Relaxed surfaces of HgTe (P3121)

Miller indices refer to the conventional cell with roughly a = 4.5 Å, c = 10.2 Å. A slab's termination, or an adsorbate's site, needn't be the most stable one. Unless it was free, the lattice is the bulk crystal's, which may come from another functional.

A (01-12) slab (15 Hg and 15 Te atoms), relaxed in r2SCAN+rVV10:
30
Lattice="4.5579 0 0 0 12.9643 0 0 0 28.8458" pbc="T T F"
Te 3.221 7.629 7.449
Te 4.47 3.779 7.921
Hg 1.622 1.704 8.289
Te 3.576 12.782 8.448
Hg 2.876 10.113 8.494
Hg 0.87 6.528 8.795
Hg 3.325 3.542 10.464
Te 0.877 10.062 10.734
Te 2.261 6.216 11.238
Hg 0.501 12.746 11.239
Te 1.121 2.375 11.863
Hg 2.853 9.129 12.374
Hg 0.639 5.577 13.328
Te 3.274 12.427 13.786
Hg 3.066 2.088 14.423
Te 4.548 8.57 14.423
Te 3.274 4.714 15.06
Hg 0.639 11.564 15.518
Hg 2.853 8.012 16.472
Te 1.121 1.801 16.983
Hg 0.501 4.394 17.607
Te 2.261 10.925 17.607
Te 0.877 7.079 18.112
Hg 3.325 0.634 18.382
Hg 0.87 10.612 20.051
Te 3.576 4.358 20.398
Hg 2.876 7.028 20.352
Hg 1.622 2.473 20.557
Te 4.47 0.397 20.925
Te 3.221 9.511 21.397

A (0001) slab (12 Hg and 12 Te atoms), relaxed in r2SCAN+rVV10 with the first 14 atoms held:
24
Lattice="4.5579 0 0 0 7.8944 0 0 0 34.8271" pbc="T T F"
Te 3.349 2.094 12.272
Te 1.07 6.041 12.272
Hg 3.02 0 13.986
Hg 0.741 3.947 13.986
Te 1.07 1.853 15.7
Te 3.349 5.8 15.7
Hg 3.048 2.615 17.414
Hg 0.769 6.563 17.414
Te 2.418 0 19.127
Te 0.139 3.947 19.127
Hg 0.769 1.332 20.841
Hg 3.048 5.279 20.841
Te 3.349 2.094 22.555
Te 1.07 6.041 22.555
Hg 1.023 5.816 8.334
Te 3.85 3.795 8.479
Te 2.329 0.22 8.619
Hg 0.549 1.248 10.373
Hg 3.164 5.136 10.753
Hg 0.72 3.795 24.046
Hg 2.95 7.89 24.367
Te 1.257 2.218 26.204
Hg 2.888 4.323 26.396
Te 4.238 6.594 26.375

A (10-13) slab (30 Hg and 30 Te atoms), relaxed in r2SCAN+rVV10 with the first 24 atoms held:
60
Lattice="9.1157 0 0 2.2789 15.6836 0 0 0 27.2007" pbc="T T F"
Te 1.07 1.972 11.354
Te 5.628 1.972 11.354
Hg 3.02 4.495 11.433
Hg 7.578 4.495 11.433
Te 1.07 7.018 11.512
Te 5.628 7.018 11.512
Hg 3.048 8.717 12.306
Hg 7.606 8.717 12.306
Te 4.697 10.847 12.727
Te 9.255 10.847 12.727
Hg 3.048 12.976 13.148
Hg 7.606 12.976 13.148
Te 5.628 14.676 13.942
Te 10.186 14.676 13.942
Hg 0.741 1.515 14.021
Hg 5.299 1.515 14.021
Te 3.349 4.038 14.1
Te 7.907 4.038 14.1
Hg 5.327 5.737 14.894
Hg 9.885 5.737 14.894
Te 2.418 7.867 15.315
Te 6.976 7.867 15.315
Hg 5.327 9.996 15.736
Hg 9.885 9.996 15.736
Te 2.439 1.345 7.252
Te 6.743 1.25 7.447
Hg 9.22 2.567 7.904
Hg 5.247 3.344 8.275
Te 7.754 10.113 8.43
Hg 3.583 14.944 8.422
Te 3.319 10.155 8.456
Te 7.892 4.949 8.739
Te 3.157 5.014 8.732
Hg 4.026 7.654 9.26
Hg 8.542 7.658 9.257
Hg 10.006 10.943 9.807
Hg 5.395 11.368 9.874
Hg 7.171 0.086 10.079
Te 6.83 13.766 10.089
Te 2.047 13.633 10.177
Hg 3.093 0.235 10.84
Te 3.35 11.749 16.367
Te 7.955 11.799 16.438
Hg 5.172 14.343 16.638
Hg 9.99 14.418 16.633
Te 1.085 1.132 16.716
Te 5.655 1.08 16.73
Hg 2.849 3.104 17.265
Hg 7.373 3.098 17.28
Te 4.59 4.993 17.991
Te 9.157 4.971 17.973
Hg 7.62 7.237 18.288
Hg 3.065 7.284 18.3
Hg 6.356 10.93 18.577
Hg 1.878 11.055 18.674
Te 5.414 13.635 19.322
Te 10.674 13.904 19.272
Hg 8.034 13.919 19.458
Te 5.619 8.564 19.6
Te 10.172 8.656 19.567
